Relaxed structures: Zr4InGe

One point defect at a time was put into Zr4InGe: Ge vacancy; Zr vacancy; In-on-Zr antisite. The perfect cell has 24 atoms. Its lattice was held, and the atoms relaxed.

Zr4InGe (P4/mcc), relaxed in PBEsol:
{"group": "P4/mcc", "cell": {"a": 6.697, "c": 5.562}, "sites": [["Ge", "2c", 0.5, 0.5, 0.25], ["In", "2a", 0, 0, 0.25], ["Zr", "8m", 0.1623, 0.3591, 0]]}

Zr4InGe (P4/mcc), relaxed in r2SCAN+D3(BJ):
{"group": "P4/mcc", "cell": {"a": 6.747, "c": 5.565}, "sites": [["Ge", "2c", 0.5, 0.5, 0.25], ["In", "2a", 0, 0, 0.25], ["Zr", "8m", 0.1612, 0.3584, 0]]}

A neutral Ge vacancy in Zr4InGe (P4/mcc), 24-atom cell, relaxed in r2SCAN:
{"group": "I422", "cell": {"a": 9.6, "c": 11.184}, "sites": [["Ge", "2a", 0, 0, 0], ["Ge", "4e", 0, 0, 0.2467], ["In", "4c", 0, 0.5, 0], ["In", "4d", 0, 0.5, 0.25], ["Zr", "16k", 0.0937, 0.2368, 0.3721], ["Zr", "16k", 0.1013, 0.2412, 0.8741]]}

A neutral Ge vacancy in Zr4InGe (P4/mcc), 24-atom cell, relaxed in PBEsol:
{"group": "I422", "cell": {"a": 9.471, "c": 11.125}, "sites": [["Ge", "2a", 0, 0, 0], ["Ge", "4e", 0, 0, 0.246], ["In", "4c", 0, 0.5, 0], ["In", "4d", 0, 0.5, 0.25], ["Zr", "16k", 0.0932, 0.2354, 0.374], ["Zr", "16k", 0.1022, 0.2409, 0.8751]]}

A neutral Zr vacancy in Zr4InGe (P4/mcc), 24-atom cell, relaxed in r2SCAN:
23
Lattice="6.7885 0 5.5918 0 6.7885 5.5918 -6.7885 0 5.5918" pbc="T T T"
In 0.059 0.254 1.374
Zr 4.323 1.097 5.592
Zr -2.525 1.216 5.592
Zr 1.098 2.391 5.592
Zr -1.194 4.481 5.592
Ge -3.62 3.42 6.937
Ge 3.524 3.452 6.938
Zr -1.199 2.437 8.198
Zr 1.102 4.434 8.198
Zr 2.387 1.162 8.263
Zr -2.483 5.71 8.263
Zr -4.401 1.162 8.512
Zr 4.305 5.71 8.512
Zr 5.59 2.437 8.577
Zr -5.687 4.434 8.577
In 0.059 0.254 9.81
Ge 3.168 3.42 9.838
Ge -3.265 3.452 9.838
In -0.155 6.617 9.81
Zr -0.047 3.437 11.184
Zr -4.361 5.656 11.184
Zr 2.37 5.775 11.184
In -0.155 6.617 12.557

A neutral In-on-Zr antisite in Zr4InGe (P4/mcc), 24-atom cell, relaxed in r2SCAN:
24
Lattice="6.7885 0 5.5918 0 6.7885 5.5918 -6.7885 0 5.5918" pbc="T T T"
Zr -2.426 1.122 5.592
Zr 4.337 1.084 5.592
Zr 1.112 2.418 5.592
Zr -1.112 4.36 5.592
Ge -3.309 3.425 7.041
Ge 3.418 3.398 6.979
In -0.006 6.724 7.005
Zr -4.36 1.137 8.41
Zr 2.428 1.137 8.366
Zr -1.101 2.41 8.364
Zr 5.687 2.41 8.412
Zr -5.656 4.333 8.372
Zr 1.133 4.333 8.403
Zr -2.471 5.736 8.407
Zr 4.317 5.736 8.368
Ge 3.48 3.425 9.734
Ge -3.37 3.398 9.797
In 0.004 6.783 9.789
In 1.016 2.421 11.184
Zr -1.17 4.444 11.184
Zr -4.362 5.648 11.184
Zr 2.413 5.65 11.184
In 0.004 6.783 12.579
In -0.006 6.724 15.363

A neutral In-on-Zr antisite in Zr4InGe (P4/mcc), 24-atom cell, relaxed in PBEsol:
24
Lattice="6.697 0 5.5623 0 6.697 5.5623 -6.697 0 5.5623" pbc="T T T"
Zr -2.395 1.105 5.562
Zr 4.277 1.074 5.562
Zr 1.101 2.387 5.562
Zr -1.095 4.293 5.562
Ge 3.367 3.355 6.942
Ge -3.263 3.377 6.999
In -0.008 6.628 6.969
Zr 2.399 1.12 8.322
Zr -1.085 2.385 8.331
Zr -5.582 4.271 8.317
Zr 4.251 5.657 8.319
Zr -4.298 1.12 8.365
Zr 5.612 2.385 8.356
Zr 1.115 4.271 8.37
Zr -2.446 5.657 8.368
Ge -3.33 3.355 9.745
Ge 3.434 3.377 9.688
In 0.001 6.695 9.736
In 1.024 2.384 11.125
Zr -1.156 4.38 11.125
Zr -4.301 5.58 11.125
Zr 2.385 5.581 11.125
In 0.001 6.695 12.513
In -0.008 6.628 15.28

A neutral In-on-Zr antisite in Zr4InGe (P4/mcc), 24-atom cell, relaxed in r2SCAN+D3(BJ):
24
Lattice="6.7473 0 5.565 0 6.7473 5.565 -6.7473 0 5.565" pbc="T T T"
Zr -2.413 1.111 5.565
Zr 4.312 1.076 5.565
Zr 1.102 2.404 5.565
Zr -1.101 4.333 5.565
Ge 3.396 3.378 6.946
Ge -3.288 3.402 7.007
In -0.006 6.686 6.971
Zr 2.413 1.126 8.327
Zr -1.088 2.399 8.328
Zr -5.628 4.305 8.329
Zr 4.288 5.705 8.33
Zr -4.334 1.126 8.368
Zr 5.659 2.399 8.367
Zr 1.12 4.305 8.366
Zr -2.459 5.705 8.365
Ge -3.352 3.378 9.749
Ge 3.459 3.402 9.688
In 0.003 6.742 9.741
In 1.02 2.402 11.13
Zr -1.161 4.415 11.13
Zr -4.336 5.62 11.13
Zr 2.397 5.617 11.13
In 0.003 6.742 12.519
In -0.006 6.686 15.289
